Relaxed point defects in KBaVO4 (Pnma)

Each is one defect in a periodic cell, named by the atoms that it adds and removes. Nearby atoms may have rearranged, and its site needn't be the most stable one. Unless it was free, the lattice is the bulk crystal's, which may come from another functional.

One interstitial O atom (Ba4K4O17V4), relaxed in r2SCAN with the lattice free:
29
Lattice="7.8098 -0.0176 0.0091 0.0122 0.0734 10.4604 0.0014 -6.0417 -10.5027" pbc="T T T"
O 6.118 -5.938 -8.815
O 2.387 -5.997 -6.909
K 5.164 -4.602 -6.201
V 1.749 -4.607 -6.131
O 0.062 -4.818 -6.018
O 2.356 -4.477 -4.533
O 5.407 -3.16 -3.725
Ba 0.017 -4.374 -3.185
Ba 3.862 -4.608 -2.062
O 1.74 -2.917 -1.704
V 2.119 -1.462 -0.87
O 6.327 -4.377 -0.743
O 3.803 -1.276 -0.728
K 6.58 -1.426 -0.63
O 3.983 -4.3 0.743
O 1.458 -1.504 0.718
K 1.275 -4.4 0.781
V 5.68 -4.411 0.847
O 6.237 -3.042 1.707
Ba 3.909 -1.555 2.055
Ba 0.019 -1.419 3.159
O 2.145 -3.109 3.45
O 5.419 -1.646 4.397
O 7.657 -1.793 5.909
V 5.962 -1.661 6.032
K 2.545 -1.565 5.985
O 4.843 -0.176 6.495
O 5.953 -0.333 7.449
O 1.528 -0.019 8.762
